Relaxed point defects in LaN (F-43m)

Each is one defect in a periodic cell, named by the atoms that it adds and removes. Nearby atoms may have rearranged, and its site needn't be the most stable one. Unless it was free, the lattice is the bulk crystal's, which may come from another functional.

N in place of one La atom (La26N28, charge -4), relaxed in r2SCAN:
54
Lattice="-8.4073 0 8.4073 0 8.4073 8.4073 -8.4073 8.4073 0" pbc="T T T"
La -2.819 5.583 2.779
La -8.416 11.167 2.776
N -4.233 4.201 4.173
N -7.05 6.991 4.212
N -9.854 9.765 4.216
La -5.69 11.116 5.446
La -5.625 5.586 5.588
La -8.469 8.327 5.561
La -2.754 8.394 5.647
La -11.223 11.163 5.588
La -0.035 5.626 5.657
N -9.89 6.93 6.924
N -7.055 9.762 6.926
N -7.043 4.238 6.95
N -4.274 7.034 6.999
N -12.598 9.768 6.958
N -9.814 12.519 7.005
La -8.47 5.534 8.342
La -11.256 8.327 8.344
La -2.748 5.635 8.375
La -5.661 8.345 8.372
La -8.445 11.123 8.369
La -14.037 11.169 8.395
La -2.866 11.176 8.358
La -5.637 13.945 8.352
N -7.067 6.93 9.749
N -12.531 12.709 9.654
N -9.86 4.236 9.768
N -12.604 6.99 9.761
N -9.894 9.766 9.755
N -4.302 9.768 9.759
N -15.373 9.868 9.843
N -7.066 12.524 9.751
N -10.027 15.197 10.081
N -14.494 10.744 10.723
La -8.449 8.347 11.149
La -11.373 11.116 11.126
La -14.092 13.819 11.126
La -2.861 8.328 11.19
La -14.044 8.406 11.175
La -5.644 11.153 11.171
La -8.464 13.943 11.183
N -9.814 7.028 12.533
N -7.059 9.766 12.509
N -9.911 12.529 12.513
N -12.701 15.297 12.529
N -12.53 9.684 12.697
N -15.565 12.705 12.686
La -8.458 11.175 13.948
La -11.306 13.885 13.917
La -5.63 8.331 13.958
N -10.031 10.123 15.19
N -15.153 15.193 15.19
N -12.712 12.531 15.313

N in place of one La atom (La26N28, charge -6), loosely relaxed in r2SCAN:
54
Lattice="-8.4073 0 8.4073 0 8.4073 8.4073 -8.4073 8.4073 0" pbc="T T T"
La -0.074 2.825 2.84
La -2.685 5.514 2.895
N -7.098 6.993 4.147
N -4.316 4.23 4.207
N -9.794 9.679 4.206
La -2.695 2.871 5.519
La -2.953 8.41 5.55
La -0.062 5.548 5.574
La -5.725 5.556 5.57
La -8.421 8.355 5.589
La -14.059 8.409 5.849
N -12.33 10.042 6.799
N -7.113 4.164 6.966
N -9.839 6.98 6.976
N -4.374 7.01 6.987
N -7.024 9.837 6.99
N -9.798 12.619 7.134
La -2.93 5.543 8.411
La -8.427 5.565 8.378
La -14.064 5.866 8.417
N -13.815 8.377 8.416
La -11.337 8.405 8.408
La -5.682 8.384 8.416
La -14.056 10.97 8.386
La -8.424 11.211 8.442
La -2.948 11.251 8.403
N -9.799 4.205 9.676
N -7.033 6.993 9.835
N -4.37 9.833 9.826
N -12.688 12.56 9.806
N -7.087 12.663 9.827
N -9.834 9.86 9.851
N -10.253 15.172 10.045
N -12.25 6.858 10.068
N -15.262 10.26 10.209
La -14.068 8.4 10.939
La -8.43 8.42 11.241
La -11.285 11.191 11.2
La -14.048 13.959 11.243
La -8.55 14.015 11.183
La -2.928 8.378 11.259
La -5.713 11.23 11.252
N -12.705 9.842 12.543
N -9.791 7.156 12.643
N -15.423 12.612 12.609
N -9.892 12.618 12.6
N -7.1 9.849 12.651
N -12.686 15.406 12.685
La -14.044 11.23 13.993
La -8.567 11.176 14.026
La -11.276 14.001 14.028
N -15.259 14.991 14.982
N -10.304 10.093 15.141
N -12.697 12.71 15.423

N in place of one La atom (La26N28, charge +3, atomic moments summing to 0.8 μB), loosely relaxed in r2SCAN:
54
Lattice="-8.4073 0 8.4073 0 8.4073 8.4073 -8.4073 8.4073 0" pbc="T T T"
La -2.729 2.726 0.029
La -5.669 5.678 0.031
La -0.032 2.725 2.729
La -5.53 2.87 2.727
La -5.668 8.359 2.729
N -4.133 4.288 4.138
N -6.978 7.083 4.131
N -9.741 9.839 4.131
La -2.717 2.869 5.538
La -5.536 5.667 5.543
La -5.613 0.142 5.621
La -8.267 2.78 5.619
La -8.389 8.403 5.592
La -5.633 11.165 5.634
La -0.024 5.674 5.666
La -2.726 8.357 5.666
N -6.932 4.282 6.933
N -12.543 9.901 6.932
N -9.805 7.027 7.016
N -4.126 7.083 6.982
N -7.004 9.815 7.007
N -9.74 12.701 6.979
N -7.985 0.448 7.966
La -5.613 2.785 8.271
La -8.374 5.624 8.38
La -11.18 8.427 8.381
La -5.583 8.401 8.397
La -8.386 11.217 8.395
La -11.275 13.927 8.486
N -15.842 9.425 9.036
N -4.131 9.84 9.738
N -6.975 12.698 9.744
N -9.795 4.135 9.789
N -12.677 7.025 9.793
N -7.019 7.029 9.805
N -9.802 9.825 9.8
N -12.807 12.431 9.831
N -10.245 14.98 10.256
La -11.169 5.629 11.167
La -8.377 8.429 11.186
La -14.075 13.971 11.245
La -11.242 11.122 11.25
La -8.477 13.925 11.287
La -11.28 16.742 11.285
N -6.927 9.898 12.544
N -12.636 9.68 12.63
N -15.549 12.598 12.626
N -9.795 7.019 12.672
N -9.825 12.431 12.814
N -12.812 15.401 12.808
La -11.245 13.973 14.083
N -12.638 12.6 15.543
N -9.067 9.402 15.819
N -15.826 16.193 15.819

N in place of one La atom (La26N28, charge +1, atomic moments summing to 0.3 μB), loosely relaxed in r2SCAN:
54
Lattice="-8.4073 0 8.4073 0 8.4073 8.4073 -8.4073 8.4073 0" pbc="T T T"
La -5.554 5.519 0.042
La -2.734 2.817 0.196
La -5.491 2.789 2.738
La -5.735 8.404 2.743
La -0.144 2.827 2.82
N -6.998 7.054 4.108
N -4.167 4.282 4.183
N -9.775 9.754 4.18
La -2.75 2.787 5.538
La -5.578 0.03 5.577
La -5.556 5.64 5.564
La -8.397 8.338 5.599
La -5.591 11.111 5.65
La -8.408 13.949 5.626
La -2.693 8.394 5.782
N -6.922 4.199 6.901
N -12.507 9.8 6.897
N -9.774 6.926 7.002
N -4.11 7.022 7.016
N -6.978 9.743 7.001
N -9.718 12.575 6.963
N -7.277 0.659 7.22
N -8.205 1.168 8.009
La -5.695 2.627 8.243
La -8.382 5.521 8.394
La -5.563 8.328 8.421
La -11.17 8.351 8.357
La -8.369 11.115 8.387
La -11.272 13.783 8.447
N -7.872 1.571 9.262
N -6.944 12.579 9.716
N -6.987 6.91 9.772
N -12.739 7.111 9.788
N -9.772 9.71 9.779
N -4.136 9.742 9.778
N -12.77 12.317 9.835
N -9.9 4.373 9.973
N -10.114 14.871 10.087
La -8.332 8.331 11.168
La -11.231 11.018 11.223
La -8.438 13.823 11.237
La -13.994 13.885 11.227
La -11.163 16.647 11.184
La -11.254 5.777 11.3
N -6.864 9.797 12.446
N -12.643 9.615 12.662
N -9.823 12.365 12.697
N -15.457 12.571 12.665
N -12.626 15.312 12.654
N -9.744 7.098 12.767
La -8.234 11.058 13.988
La -11.189 13.878 14.014
N -12.579 12.539 15.515
N -9.437 9.848 15.882

N in place of one La atom (La26N28, charge -1, atomic moments summing to 0.6 μB), loosely relaxed in r2SCAN:
54
Lattice="-8.4073 0 8.4073 0 8.4073 8.4073 -8.4073 8.4073 0" pbc="T T T"
La -5.556 5.556 0.015
La -8.354 5.684 2.7
La -2.769 5.57 2.837
La -2.865 0.057 2.882
La -8.378 11.155 2.859
N -4.209 4.193 4.233
N -7.05 6.973 4.196
N -9.876 9.755 4.261
La -8.336 2.948 5.449
La -5.599 5.599 5.609
La -8.427 8.337 5.63
La -5.585 11.15 5.647
La -11.249 11.146 5.654
La -8.375 13.958 5.652
N -6.977 4.267 7.03
N -9.817 6.954 6.991
N -12.611 9.763 7.05
N -7.031 9.761 7.041
N -4.223 6.964 7.068
N -9.856 12.55 7.057
La -2.855 5.502 8.321
La -8.407 5.546 8.432
La -11.192 8.356 8.425
La -8.421 11.147 8.448
La -14.031 11.16 8.446
La -5.63 8.344 8.459
N -1.685 8.112 8.688
N -9.674 15.728 9.484
N -9.786 4.187 9.83
N -12.533 7.013 9.83
N -7.004 6.967 9.84
N -9.82 9.814 9.847
N -12.538 12.645 9.806
N -7.057 12.611 9.839
N -4.243 9.768 9.876
N -15.13 10.065 10.124
La -13.957 8.4 11.249
La -8.405 8.363 11.242
La -5.621 11.192 11.223
La -14.009 13.944 11.239
La -11.198 11.183 11.251
N -9.784 12.836 12.386
N -9.787 7.022 12.649
N -6.988 9.773 12.563
N -12.547 15.397 12.568
N -12.571 9.77 12.683
N -15.397 12.589 12.651
La -11.209 13.934 14.024
La -14.035 16.743 14.049
La -11.096 8.444 14.102
N -10.001 10.362 14.92
N -15.149 15.121 15.202
N -12.592 12.555 15.469
La -11.12 11.131 16.801

N in place of one La atom (La26N28, charge -3, atomic moments summing to 0.6 μB), loosely relaxed in r2SCAN:
54
Lattice="-8.4073 0 8.4073 0 8.4073 8.4073 -8.4073 8.4073 0" pbc="T T T"
La -2.734 2.698 0.044
La -5.556 5.564 0.031
La -2.836 0.125 2.842
La -5.682 2.844 2.851
N -4.161 4.213 4.209
N -7.077 7.023 4.169
N -9.756 9.846 4.261
La -5.674 5.55 5.549
La -13.992 8.366 5.628
La -8.378 8.382 5.617
La -11.17 11.193 5.623
La -5.523 11.16 5.635
La -2.727 8.367 5.697
N -4.37 6.945 6.873
N -7.033 4.215 7.041
N -9.783 6.991 6.993
N -12.545 9.801 7.016
N -6.948 9.785 7.031
N -9.748 12.572 6.99
La -2.825 5.579 8.268
La -8.372 5.57 8.424
La -11.167 8.377 8.407
La -5.516 8.374 8.436
La -13.983 11.184 8.417
La -8.377 11.17 8.414
N -2.208 7.858 8.977
N -9.741 4.21 9.824
N -12.512 7.023 9.813
N -6.938 7.004 9.806
N -9.79 9.816 9.816
N -7.089 12.642 9.806
N -12.532 12.65 9.79
N -9.927 15.446 9.799
N -4.363 9.949 9.903
N -15.078 10.064 10.065
La -8.484 14.086 11.116
La -11.152 5.57 11.226
La -13.971 8.386 11.221
La -8.37 8.367 11.215
La -16.714 11.175 11.229
La -11.201 11.174 11.227
La -13.939 13.979 11.218
N -9.825 12.705 12.504
N -9.751 7.013 12.605
N -12.559 9.76 12.647
N -7.03 9.758 12.601
N -15.329 12.606 12.63
N -12.544 15.41 12.591
La -8.418 11.24 13.952
La -16.719 13.993 14.034
La -11.199 13.956 14.032
N -10.059 10.203 15.043
N -15.082 15.147 15.196
N -12.566 12.572 15.472

N in place of one La atom (La26N28, charge -5, atomic moments summing to 0.7 μB), loosely relaxed in r2SCAN:
54
Lattice="-8.4073 0 8.4073 0 8.4073 8.4073 -8.4073 8.4073 0" pbc="T T T"
La -0.097 2.836 2.836
La -2.757 5.56 2.838
N -4.299 4.246 4.184
N -7.089 7.003 4.174
N -9.815 9.711 4.216
La -2.73 2.866 5.531
La -5.702 5.568 5.583
La -0.085 5.561 5.568
La -8.432 8.36 5.594
La -2.933 8.42 5.563
La -5.66 11.227 5.588
La -14.039 8.388 5.78
N -12.414 10.027 6.821
N -7.066 4.175 7.008
N -9.845 6.972 6.973
N -4.344 7.017 7.003
N -7.035 9.827 6.996
N -9.814 12.611 7.11
La -2.906 5.548 8.43
La -8.429 5.571 8.384
La -14.096 5.789 8.369
La -5.675 8.384 8.42
La -11.292 8.453 8.37
La -14.036 11.031 8.421
La -8.427 11.208 8.436
La -2.928 11.233 8.387
N -13.685 8.247 8.565
N -9.837 4.237 9.694
N -7.035 6.988 9.837
N -4.343 9.826 9.817
N -12.702 12.561 9.808
N -7.079 12.64 9.816
N -9.83 9.86 9.855
N -12.372 6.894 9.975
N -10.221 15.149 10.073
N -15.318 10.232 10.153
La -14.095 8.441 11.018
La -8.427 8.413 11.235
La -2.905 8.372 11.248
La -11.274 11.195 11.208
La -5.697 11.218 11.235
La -8.529 13.993 11.205
La -14.048 13.967 11.25
N -9.833 7.134 12.599
N -7.059 9.814 12.644
N -12.706 9.852 12.556
N -15.443 12.623 12.605
N -9.87 12.6 12.618
N -12.693 15.422 12.681
La -8.508 11.172 14.033
La -11.269 13.99 14.014
N -15.314 15.078 14.998
N -10.242 10.098 15.129
N -12.699 12.687 15.4

La in place of one N atom (La28N26, charge +2, atomic moments summing to 0.9 μB), relaxed in r2SCAN:
54
Lattice="-8.4073 0 8.4073 0 8.4073 8.4073 -8.4073 8.4073 0" pbc="T T T"
La -8.183 8.702 2.564
La -2.803 5.619 2.823
N -7.119 7.082 4.07
N -9.714 9.684 4.101
N -4.195 4.199 4.229
La -5.608 0.019 5.594
La -8.391 2.793 5.601
La -5.598 5.612 5.565
La -0.021 5.612 5.609
La -2.804 8.362 5.604
La -11.187 11.198 5.581
La -8.394 8.352 5.788
N -6.954 4.255 6.977
N -4.214 6.965 7.015
N -6.979 9.833 7.004
N -12.601 9.868 6.993
N -9.846 12.609 6.996
N -9.83 6.999 7.056
La -5.522 2.895 8.32
La -11.171 2.781 8.419
La -13.993 5.605 8.397
La -8.387 5.613 8.412
La -11.193 8.422 8.412
La -5.587 8.402 8.399
La -8.389 11.196 8.392
La -11.172 14.019 8.404
N -9.821 4.321 9.82
N -12.543 7.02 9.801
N -6.998 7.046 9.79
N -9.8 9.848 9.8
N -4.202 9.833 9.783
N -6.964 12.595 9.765
N -12.592 12.654 9.756
N -9.68 15.49 9.927
La -5.606 5.616 11.185
La -2.992 8.344 11.209
La -8.404 8.41 11.203
La -11.198 11.201 11.198
La -5.588 11.192 11.198
La -8.41 13.788 11.221
La -8.457 3.13 11.266
La -13.709 8.374 11.257
N -9.802 7.031 12.604
N -12.537 9.804 12.626
N -7.01 9.845 12.598
N -9.845 12.571 12.649
N -15.422 12.733 12.619
N -12.672 15.402 12.637
La -14.018 11.191 13.98
La -11.228 13.976 14.04
N -9.828 9.797 15.333
N -15.406 15.422 15.336
N -12.62 12.604 15.424
La -8.452 8.365 16.502

La in place of one N atom (La28N26, charge +4), relaxed in r2SCAN:
54
Lattice="-8.4073 0 8.4073 0 8.4073 8.4073 -8.4073 8.4073 0" pbc="T T T"
La -8.26 8.629 2.635
La -2.799 5.608 2.818
N -7.116 7.177 4.03
N -9.696 9.689 4.095
N -4.202 4.229 4.234
La -5.605 0.014 5.59
La -8.382 2.793 5.594
La -2.778 2.821 5.579
La -5.587 5.645 5.556
La -0.017 5.609 5.601
La -2.792 8.377 5.597
La -5.602 11.174 5.609
La -8.42 8.352 5.861
N -6.948 4.275 6.95
N -4.196 6.973 6.994
N -6.994 9.825 7.018
N -12.585 9.866 6.972
N -9.847 12.636 6.994
N -9.841 6.979 7.06
La -5.472 2.947 8.27
La -8.382 5.604 8.405
La -2.758 5.637 8.39
La -11.19 8.422 8.405
La -5.597 8.386 8.401
La -8.406 11.2 8.401
La -2.802 11.172 8.417
La -5.591 13.977 8.403
N -9.809 4.262 9.816
N -12.561 7.017 9.803
N -6.997 7.022 9.79
N -9.807 9.84 9.799
N -4.217 9.817 9.798
N -6.985 12.603 9.783
N -12.569 12.677 9.754
N -9.648 15.564 9.922
La -5.603 5.609 11.19
La -3.054 8.349 11.236
La -13.685 8.393 11.189
La -8.399 8.4 11.204
La -11.192 11.203 11.188
La -5.596 11.196 11.207
La -8.411 13.759 11.229
La -8.447 3.164 11.262
N -9.813 7.014 12.608
N -12.572 9.789 12.597
N -7.003 9.842 12.604
N -9.837 12.577 12.642
N -15.418 12.677 12.614
N -12.673 15.39 12.642
La -11.236 13.964 14.04
N -9.797 9.788 15.378
N -12.627 12.575 15.431
N -15.408 15.417 15.357
La -8.39 8.377 16.48

La in place of one N atom (La28N26, charge -2, atomic moments summing to 1 μB), loosely relaxed in r2SCAN:
54
Lattice="-8.4073 0 8.4073 0 8.4073 8.4073 -8.4073 8.4073 0" pbc="T T T"
La -8.056 8.792 2.368
La -2.813 5.589 2.865
N -4.242 4.152 4.228
N -7.092 7.037 4.18
N -9.778 9.697 4.206
La -8.392 2.814 5.584
La -5.606 5.596 5.589
La -0.052 5.596 5.607
La -2.812 8.313 5.609
La -11.187 11.187 5.603
La -8.385 8.388 5.719
N -6.978 4.208 7.009
N -9.821 6.99 7.027
N -12.624 9.828 7.017
N -6.971 9.85 7.032
N -9.829 12.57 7.048
N -4.255 6.985 7.06
La -11.155 2.793 8.403
La -8.391 5.592 8.399
La -14.01 5.674 8.404
La -11.184 8.405 8.403
La -5.6 8.406 8.415
La -13.97 11.215 8.383
La -8.38 11.189 8.415
La -11.179 14.013 8.405
N -9.857 4.342 9.754
N -12.476 6.991 9.758
N -7.004 7.031 9.8
N -9.79 9.83 9.809
N -4.217 9.847 9.783
N -12.607 12.616 9.775
N -6.973 12.617 9.771
N -9.773 15.462 9.884
La -5.586 5.599 11.186
La -8.401 8.396 11.204
La -2.902 8.398 11.21
La -11.191 11.214 11.207
La -5.6 11.197 11.185
La -8.386 13.9 11.205
La -8.582 3.145 11.367
La -13.654 8.251 11.382
N -9.778 7.048 12.57
N -7.005 9.837 12.582
N -9.821 12.63 12.622
N -15.361 12.766 12.635
N -12.627 15.406 12.613
N -12.475 9.9 12.663
La -5.585 8.415 13.977
La -14.016 11.204 13.951
La -11.227 13.989 14.032
N -9.859 9.886 15.256
N -15.359 15.41 15.257
N -12.621 12.639 15.414
La -8.568 8.27 16.427

La in place of one N atom (La28N26, charge -4, atomic moments summing to 0.9 μB), relaxed in r2SCAN:
54
Lattice="-8.4073 0 8.4073 0 8.4073 8.4073 -8.4073 8.4073 0" pbc="T T T"
La -7.98 8.902 2.334
La -2.807 5.59 2.876
La -0.241 3.164 3.03
La -5.252 8.212 2.989
N -4.252 4.147 4.221
N -7.06 7.008 4.193
N -9.798 9.714 4.219
La -8.4 2.814 5.59
La -5.603 5.594 5.6
La -0.058 5.594 5.611
La -2.819 8.314 5.619
La -11.194 11.203 5.603
La -8.382 8.387 5.677
N -6.988 4.217 6.998
N -9.819 7 7.011
N -12.611 9.824 6.995
N -6.986 9.844 7.032
N -4.266 6.994 7.076
N -9.826 12.562 7.056
La -11.145 2.783 8.406
La -8.396 5.589 8.398
La -14.008 5.674 8.4
La -11.196 8.403 8.4
La -5.611 8.404 8.415
La -13.962 11.218 8.378
La -8.386 11.185 8.416
La -11.191 14 8.41
N -9.898 4.38 9.721
N -12.449 6.952 9.736
N -7.008 7.033 9.81
N -9.786 9.819 9.809
N -4.236 9.843 9.782
N -12.602 12.615 9.786
N -6.973 12.599 9.765
N -9.806 15.43 9.873
La -8.397 8.396 11.21
La -2.867 8.404 11.194
La -11.195 11.203 11.21
La -5.604 11.191 11.19
La -8.378 13.943 11.178
La -14 13.995 11.197
N -9.769 7.067 12.576
N -7.005 9.828 12.585
N -9.811 12.631 12.605
N -12.61 15.403 12.604
N -12.452 9.907 12.692
N -15.342 12.797 12.683
La -14.017 11.193 13.947
La -5.581 8.405 13.979
La -11.222 13.983 14.024
N -9.879 9.909 15.242
N -15.341 15.384 15.238
N -12.612 12.641 15.402
La -8.58 8.231 16.455

La in place of one N atom (La28N26, charge +3, atomic moments summing to 0.4 μB), relaxed in r2SCAN:
54
Lattice="-8.4073 0 8.4073 0 8.4073 8.4073 -8.4073 8.4073 0" pbc="T T T"
La -2.792 2.791 0.013
La -5.613 5.615 0.014
La -8.147 8.528 2.544
La -5.602 2.797 2.803
La -2.789 5.606 2.823
N -9.621 9.618 4.018
N -7.106 7.132 4.123
N -4.172 4.192 4.234
La -8.392 2.807 5.606
La -5.57 5.615 5.577
La -2.807 8.353 5.599
La -11.155 11.197 5.556
La -5.602 11.205 5.605
La -8.403 8.359 5.837
N -6.948 4.266 6.968
N -4.212 6.978 7.024
N -12.568 9.865 6.954
N -6.988 9.855 7.02
N -9.84 12.609 6.972
N -9.847 6.986 7.055
La -5.488 2.899 8.288
La -8.389 5.609 8.406
La -2.772 5.611 8.382
La -11.193 8.422 8.408
La -5.598 8.411 8.406
La -8.405 11.205 8.407
N -9.812 4.282 9.821
N -12.557 7.033 9.811
N -7.002 7.039 9.791
N -9.813 9.849 9.805
N -4.22 9.849 9.794
N -7.006 12.627 9.806
N -12.587 12.669 9.752
N -9.718 15.537 9.913
La -8.414 3.09 11.205
La -5.604 5.615 11.19
La -8.403 8.41 11.208
La -3.025 8.362 11.217
La -11.203 11.214 11.193
La -13.637 8.388 11.289
La -8.438 13.77 11.255
N -9.8 7.016 12.604
N -12.53 9.825 12.644
N -7.012 9.853 12.612
N -9.844 12.589 12.643
N -15.418 12.678 12.597
N -12.668 15.397 12.645
La -8.414 5.599 13.992
La -5.608 8.422 13.997
La -11.248 13.977 14.052
N -9.863 9.816 15.315
N -15.424 15.44 15.353
N -12.649 12.621 15.452
La -8.498 8.393 16.437

La in place of one N atom (La28N26, charge +1, atomic moments summing to 1.4 μB), relaxed in r2SCAN:
54
Lattice="-8.4073 0 8.4073 0 8.4073 8.4073 -8.4073 8.4073 0" pbc="T T T"
La -8.225 8.74 2.476
La -2.805 5.605 2.844
La -5.281 8.219 2.985
N -7.149 7.056 4.136
N -4.198 4.182 4.24
N -9.686 9.729 4.175
La -5.593 5.604 5.583
La -0.018 5.596 5.596
La -2.815 8.351 5.592
La -11.18 11.191 5.602
La -8.401 8.365 5.788
N -6.958 4.243 6.988
N -4.206 6.968 7.031
N -6.968 9.842 7.022
N -12.616 9.852 6.999
N -9.831 12.594 7.01
N -9.848 7.001 7.053
La -5.538 2.873 8.334
La -11.145 2.783 8.412
La -14.015 5.622 8.393
La -8.384 5.632 8.395
La -11.215 8.406 8.421
La -5.576 8.41 8.396
La -8.394 11.178 8.411
La -11.182 13.987 8.405
N -9.815 4.346 9.8
N -12.53 6.972 9.786
N -6.997 7.062 9.783
N -9.819 9.832 9.817
N -4.184 9.837 9.783
N -12.614 12.639 9.772
N -6.967 12.588 9.768
N -9.688 15.434 9.868
La -8.476 3.138 11.246
La -5.594 5.641 11.18
La -8.404 8.411 11.208
La -2.932 8.385 11.195
La -11.223 11.193 11.219
La -5.577 11.199 11.188
La -8.404 13.812 11.218
N -9.784 7.029 12.607
N -7.004 9.857 12.583
N -9.852 12.591 12.635
N -15.408 12.755 12.594
N -12.634 15.432 12.605
N -12.551 9.851 12.669
La -5.596 8.431 13.973
La -14.021 11.215 13.985
La -8.396 11.215 13.989
La -11.233 13.991 14.03
N -9.828 9.818 15.291
N -15.401 15.426 15.283
N -12.617 12.628 15.42
La -8.474 8.358 16.476

La in place of one N atom (La28N26, charge +5, atomic moments summing to 0.3 μB), relaxed in r2SCAN:
54
Lattice="-8.4073 0 8.4073 0 8.4073 8.4073 -8.4073 8.4073 0" pbc="T T T"
La -8.263 8.629 2.636
La -2.797 5.61 2.813
N -7.137 7.191 4.015
N -9.68 9.685 4.075
N -4.198 4.239 4.24
La -2.792 2.827 5.593
La -5.591 5.627 5.575
La -0.01 5.61 5.6
La -2.79 8.374 5.595
La -5.597 11.184 5.615
La -8.413 8.365 5.869
N -6.93 4.247 6.977
N -4.195 6.965 6.991
N -6.985 9.833 7.016
N -12.596 9.883 6.986
N -9.849 12.643 6.991
N -9.836 6.986 7.059
La -5.498 2.912 8.298
La -8.38 5.616 8.405
La -2.775 5.621 8.389
La -11.179 8.425 8.409
La -5.6 8.391 8.403
La -8.397 11.201 8.402
La -2.807 11.179 8.414
La -5.585 13.973 8.397
N -12.588 12.652 9.732
N -9.799 4.265 9.818
N -12.563 7.024 9.808
N -6.994 7.017 9.792
N -9.804 9.84 9.797
N -4.218 9.825 9.79
N -6.977 12.607 9.776
N -9.636 15.582 9.939
La -5.599 5.613 11.187
La -13.666 8.364 11.221
La -8.396 8.402 11.201
La -3.066 8.361 11.227
La -11.184 11.198 11.189
La -5.596 11.201 11.202
La -8.409 13.754 11.219
La -8.471 3.185 11.284
N -9.813 7.008 12.611
N -12.574 9.787 12.595
N -6.999 9.84 12.602
N -9.832 12.575 12.636
N -15.421 12.678 12.604
N -12.675 15.396 12.635
La -5.604 8.425 13.987
La -8.381 11.195 13.991
La -11.229 13.969 14.033
N -9.794 9.785 15.379
N -12.62 12.581 15.427
N -15.41 15.425 15.358
La -8.422 8.345 16.457

La in place of one N atom (La28N26, charge -1, atomic moments summing to 2.3 μB), loosely relaxed in r2SCAN:
54
Lattice="-8.4073 0 8.4073 0 8.4073 8.4073 -8.4073 8.4073 0" pbc="T T T"
La -8.072 8.795 2.453
La -2.803 5.6 2.852
N -4.231 4.184 4.227
N -7.068 7.045 4.172
N -9.796 9.734 4.189
La -8.384 2.796 5.586
La -5.606 5.603 5.591
La -0.042 5.595 5.606
La -2.806 8.347 5.603
La -11.202 11.196 5.602
La -8.397 8.39 5.72
N -6.96 4.205 7.009
N -9.817 6.995 7.022
N -4.231 6.989 7.033
N -12.628 9.837 7.022
N -6.977 9.85 7.018
N -9.84 12.596 7.03
La -11.153 2.785 8.414
La -5.581 2.81 8.384
La -14.002 5.641 8.397
La -8.377 5.606 8.395
La -11.184 8.406 8.398
La -5.589 8.411 8.397
La -8.384 11.201 8.398
La -11.198 14.006 8.415
N -9.841 4.356 9.761
N -12.485 6.986 9.765
N -6.993 7.044 9.791
N -9.784 9.831 9.795
N -4.22 9.849 9.778
N -12.621 12.604 9.766
N -6.973 12.608 9.767
N -9.781 15.45 9.871
La -5.586 5.609 11.184
La -8.396 8.398 11.2
La -2.914 8.389 11.204
La -11.183 11.205 11.196
La -5.595 11.203 11.189
La -8.391 13.894 11.198
La -8.593 3.184 11.396
La -13.653 8.224 11.382
N -9.783 7.046 12.584
N -6.998 9.831 12.581
N -12.491 9.872 12.642
N -9.814 12.611 12.619
N -15.37 12.763 12.634
N -12.633 15.408 12.618
La -5.595 8.41 13.992
La -14.012 11.201 13.964
La -11.22 13.985 14.022
N -9.845 9.87 15.282
N -15.376 15.398 15.28
N -12.609 12.622 15.414
La -8.575 8.23 16.451

La in place of one N atom (La28N26, charge -3, atomic moments summing to 1.4 μB), relaxed in r2SCAN:
54
Lattice="-8.4073 0 8.4073 0 8.4073 8.4073 -8.4073 8.4073 0" pbc="T T T"
La -8.032 8.823 2.329
La -2.807 5.584 2.855
La -5.248 8.23 3.013
N -4.246 4.146 4.212
N -7.068 7.012 4.199
N -9.79 9.733 4.203
La -8.404 2.809 5.6
La -5.603 5.583 5.597
La -0.047 5.596 5.61
La -2.82 8.299 5.607
La -11.193 11.188 5.596
La -8.38 8.403 5.682
N -6.985 4.205 7.015
N -9.822 7.008 7.013
N -12.626 9.821 7.018
N -6.972 9.854 7.022
N -9.819 12.557 7.044
N -4.259 6.983 7.066
La -11.145 2.801 8.407
La -8.386 5.611 8.387
La -14.02 5.676 8.411
La -11.186 8.405 8.406
La -5.597 8.411 8.405
La -13.97 11.206 8.389
La -8.381 11.184 8.415
La -11.193 13.982 8.405
N -9.839 4.365 9.733
N -12.474 6.984 9.75
N -6.997 7.046 9.799
N -9.785 9.823 9.817
N -4.222 9.85 9.777
N -12.613 12.606 9.785
N -6.981 12.601 9.78
N -9.81 15.419 9.872
La -5.576 5.611 11.188
La -8.4 8.388 11.211
La -2.879 8.406 11.201
La -11.19 11.209 11.215
La -5.606 11.185 11.19
La -8.391 13.921 11.203
La -8.568 3.143 11.385
N -9.774 7.041 12.565
N -7.016 9.831 12.594
N -9.816 12.634 12.626
N -15.342 12.805 12.645
N -12.613 15.415 12.615
N -12.451 9.908 12.685
La -14.014 11.207 13.937
La -5.587 8.41 13.981
La -11.229 13.992 14.037
N -9.892 9.9 15.249
N -15.352 15.407 15.26
N -12.625 12.65 15.42
La -8.615 8.243 16.426
